Relaxed point defects in InP (F-43m)

Each is one defect in a periodic cell, named by the atoms that it adds and removes. Nearby atoms may have rearranged, and its site needn't be the most stable one. Unless it was free, the lattice is the bulk crystal's, which may come from another functional.

Zn in place of one In atom (In26P27Zn, charge -1), relaxed in r2SCAN+rVV10:
54
Lattice="-8.8286 0 8.8286 0 8.8286 8.8286 -8.8286 8.8286 0" pbc="T T T"
In -5.891 2.952 2.941
P -4.412 4.418 4.415
P -7.358 7.358 4.405
P -10.301 10.302 4.411
In -2.939 2.952 5.89
In -5.888 5.899 5.885
In -8.83 8.832 5.879
P -7.354 4.411 7.355
P -10.301 7.351 7.355
P -4.406 7.356 7.36
P -13.245 10.301 7.355
P -7.354 10.299 7.356
P -10.295 13.252 7.359
In -8.829 5.881 8.829
In -11.777 8.832 8.827
In -5.879 8.832 8.829
In -14.751 11.739 8.85
In -8.828 11.78 8.829
Zn -8.826 17.645 8.83
In -11.739 14.752 8.859
P -16.281 10.214 10.202
P -10.223 16.271 10.223
P -10.304 4.411 10.305
P -13.251 7.359 10.299
P -7.354 7.352 10.302
P -10.301 10.299 10.303
P -4.412 10.301 10.306
P -13.245 13.236 10.289
P -7.357 13.252 10.298
In -14.755 8.866 11.73
In -17.634 11.739 11.732
In -8.86 14.751 11.739
In -11.74 17.639 11.74
In -11.771 5.901 11.77
In -8.828 8.831 11.778
In -11.78 11.779 11.78
In -14.709 14.707 11.777
P -13.241 10.28 13.244
P -7.354 10.3 13.248
P -16.197 13.236 13.241
P -10.286 13.234 13.248
P -13.24 16.19 13.243
P -10.298 7.358 13.254
In -14.705 11.779 14.706
In -11.777 14.705 14.708
In -17.625 14.754 14.746
In -14.743 17.638 14.744
In -11.732 8.865 14.757
In -8.852 11.737 14.754
P -13.238 13.234 16.2
P -10.201 10.21 16.287
P -16.261 16.272 16.263
In -11.734 11.736 17.636
In -14.746 14.753 17.625

Zn in place of one In atom (In26P27Zn, charge +1), relaxed in r2SCAN+rVV10:
54
Lattice="-8.8286 0 8.8286 0 8.8286 8.8286 -8.8286 8.8286 0" pbc="T T T"
In -5.851 2.947 2.984
In -5.805 8.643 3.024
P -4.412 4.491 4.417
P -7.451 7.369 4.386
P -10.331 10.317 4.366
In -3.013 8.645 5.815
In -2.973 2.953 5.851
In -5.85 6.01 5.857
In -8.874 8.898 5.874
In -5.896 11.756 5.898
In -8.785 14.609 5.89
In -8.733 2.965 6.001
P -7.333 4.612 7.322
P -10.333 7.405 7.324
P -13.288 10.316 7.321
P -7.354 10.282 7.36
P -10.307 13.186 7.351
P -4.378 7.369 7.462
In -5.996 2.979 8.71
In -8.83 6.024 8.828
In -11.783 8.9 8.781
In -8.824 11.752 8.833
In -5.882 14.605 8.789
In -11.66 2.969 8.934
In -5.872 8.898 8.881
In -11.762 14.612 8.873
Zn -8.798 17.128 8.857
P -8.019 1.636 9.627
P -13.273 7.37 10.202
P -10.332 4.611 10.328
P -7.324 7.402 10.334
P -10.297 10.283 10.304
P -4.363 10.314 10.341
P -13.315 13.147 10.295
P -7.34 13.186 10.318
P -10.28 16.091 10.298
In -8.935 2.975 11.657
In -11.806 6.009 11.802
In -8.781 8.895 11.787
In -11.761 11.757 11.76
In -8.866 14.605 11.778
In -14.716 14.693 11.767
In -11.745 17.59 11.752
P -13.239 10.274 13.247
P -16.185 13.148 13.17
P -13.242 16.146 13.244
P -10.201 7.365 13.278
P -7.324 10.312 13.298
P -10.299 13.147 13.318
In -11.769 14.695 14.717
In -14.735 17.59 14.74
P -13.166 13.146 16.189
P -16.191 16.089 16.201
P -9.651 10.433 16.846

One interstitial H atom (HIn16P16, net moment 0.8 μB), relaxed in r2SCAN+rVV10 with the lattice free:
33
Lattice="5.9203 5.9099 -5.9101 5.9097 5.9202 5.9098 5.8994 -5.8996 5.8996" pbc="T T T"
In 5.915 2.986 -2.977
In 8.81 5.983 -2.854
P 4.453 1.512 -1.504
P 7.387 4.42 -1.453
P 10.374 7.407 -1.453
In 6.011 0.073 -0.065
In 0.016 0.01 -0.001
In 2.954 2.947 -0.001
In 8.887 2.957 0.011
In 5.926 5.907 0.022
In 11.836 5.907 0.011
In 8.887 8.867 0.022
H 3.317 -0.353 0.362
P 4.158 -1.195 1.204
P 10.343 -1.446 1.455
P 7.412 1.497 1.498
P 13.271 1.522 1.488
P 10.33 4.464 1.478
P 13.297 7.381 1.498
In 5.882 -2.919 2.927
In 5.888 2.969 2.933
In 11.797 2.996 2.949
In 8.876 -0.003 2.961
In 8.863 5.93 2.971
P 4.428 -4.414 4.423
P 7.378 -1.465 4.423
P 10.363 1.471 4.422
P 7.361 4.431 4.406
P 13.322 4.43 4.422
In 8.8 2.872 5.845
P 10.32 -1.459 7.365
P 13.288 1.506 7.383
In 8.877 0.007 8.871

One interstitial Ni atom (In32NiP32), relaxed in r2SCAN+rVV10 with the lattice free:
65
Lattice="0.0199 -0.0198 -11.7778 11.7778 -0.0198 -0.0198 11.8175 -11.8174 -11.8175" pbc="T T T"
P 19.204 -10.38 -22.127
In 14.776 -11.834 -20.713
In 17.735 -8.908 -20.651
P 10.364 -10.36 -19.169
P 16.254 -10.387 -19.206
P 13.302 -7.422 -19.169
P 19.182 -7.428 -19.166
In 8.888 -8.889 -17.7
In 14.796 -8.907 -17.737
In 17.708 -5.956 -17.693
In 11.83 -5.947 -17.7
P 13.33 -10.388 -16.28
P 19.221 -10.387 -16.239
P 10.343 -7.401 -16.229
P 16.244 -7.448 -16.229
P 7.405 -4.464 -16.206
P 13.309 -4.502 -16.219
In 11.847 -8.905 -14.866
In 20.728 -11.834 -14.761
In 17.752 -8.907 -14.781
In 11.829 -3.032 -14.761
In 14.756 -6.008 -14.741
In 8.879 -5.937 -14.735
In 5.931 -2.989 -14.736
P 16.296 -10.388 -13.314
P 7.406 -7.403 -13.267
P 10.344 -4.464 -13.267
P 16.234 -4.502 -13.294
P 13.31 -1.576 -13.295
P 10.399 -10.31 -13.237
P 13.252 -7.457 -13.237
Ni 12.344 -9.402 -12.328
In 8.881 -8.865 -11.792
In 14.881 -8.905 -11.832
In 5.937 -5.927 -11.795
In 11.807 -5.939 -11.792
In 8.868 -2.996 -11.795
In 14.776 -3.032 -11.814
In 11.827 -0.162 -11.812
In 5.954 -0.057 -11.794
P 13.252 -10.31 -10.384
P 10.318 -7.376 -10.303
P 16.244 -7.401 -10.328
P 13.282 -4.464 -10.329
P 7.384 -4.442 -10.315
P 4.447 -1.505 -10.335
P 10.323 -1.525 -10.308
In 11.807 -8.865 -8.866
In 14.75 -5.937 -8.863
In 11.81 -2.996 -8.853
In 8.849 -5.908 -8.834
In 5.91 -2.969 -8.843
In 8.859 -0.03 -8.844
P 4.443 -4.444 -7.37
P 10.33 -4.442 -7.369
P 1.512 -1.495 -7.388
P 7.385 -1.502 -7.37
In 2.973 -2.969 -5.896
In 8.858 -2.969 -5.895
In 11.809 -0.057 -5.939
In 5.911 -0.031 -5.896
P 4.433 -1.492 -4.418
P 10.35 -1.505 -4.431
In 2.956 -0.014 -2.941
P 7.404 -1.495 -1.497

One interstitial C atom (CIn32P32, net moment 2 μB), relaxed in r2SCAN+rVV10 with the lattice free:
65
Lattice="11.7566 -0.0305 -0.0004 0.0306 -11.7566 0.0004 11.7875 -11.7867 -11.9105" pbc="T T T"
In 14.893 -14.877 -11.678
In 11.622 -11.607 -11.678
P 19.141 -22.069 -10.465
P 16.217 -19.146 -10.465
P 22.092 -19.115 -10.474
P 19.171 -16.195 -10.474
P 13.3 -21.985 -10.355
P 16.271 -13.23 -10.355
P 13.261 -16.264 -10.332
P 10.236 -13.239 -10.332
In 17.69 -20.597 -8.968
In 20.614 -17.673 -8.971
In 11.785 -20.524 -8.937
In 14.761 -17.727 -8.915
In 11.789 -14.711 -8.922
In 17.733 -14.745 -8.938
In 14.726 -11.773 -8.922
In 20.529 -11.77 -8.916
P 19.152 -19.135 -7.467
P 10.31 -16.19 -7.456
P 16.244 -16.224 -7.485
P 10.275 -10.256 -7.485
P 16.205 -10.295 -7.456
P 19.123 -13.26 -7.438
P 13.258 -13.241 -7.445
P 13.24 -7.377 -7.438
In 11.779 -17.681 -5.992
In 5.936 -17.644 -5.959
In 8.819 -14.72 -5.992
In 14.768 -14.745 -6.021
In 17.683 -11.767 -5.982
In 11.755 -11.731 -6.021
In 8.825 -8.807 -5.959
In 14.733 -8.816 -5.982
P 13.304 -16.248 -4.573
P 16.25 -13.279 -4.553
P 10.252 -13.196 -4.573
P 13.221 -10.25 -4.553
P 7.388 -16.176 -4.462
P 7.371 -10.28 -4.465
P 10.294 -7.355 -4.463
P 4.433 -7.342 -4.465
In 11.828 -14.672 -3.255
In 14.681 -11.819 -3.199
In 5.918 -14.681 -2.999
In 8.843 -11.769 -2.998
In 5.863 -8.85 -2.976
In 11.788 -8.826 -2.999
In 14.7 -5.9 -2.998
In 8.863 -5.85 -2.969
C 13.254 -13.245 -2.429
P 4.346 -10.367 -1.553
P 10.388 -4.325 -1.57
P 7.383 -13.227 -1.501
P 10.315 -10.296 -1.504
P 7.361 -7.352 -1.524
P 13.242 -7.36 -1.502
P 4.417 -4.398 -1.504
P 1.311 -1.615 -0.746
In 5.884 -11.755 -0.046
In 2.958 -8.829 -0.046
In 8.829 -8.809 -0.033
In 5.903 -5.884 -0.033
In 11.781 -5.846 -0.047
In 8.867 -2.932 -0.047
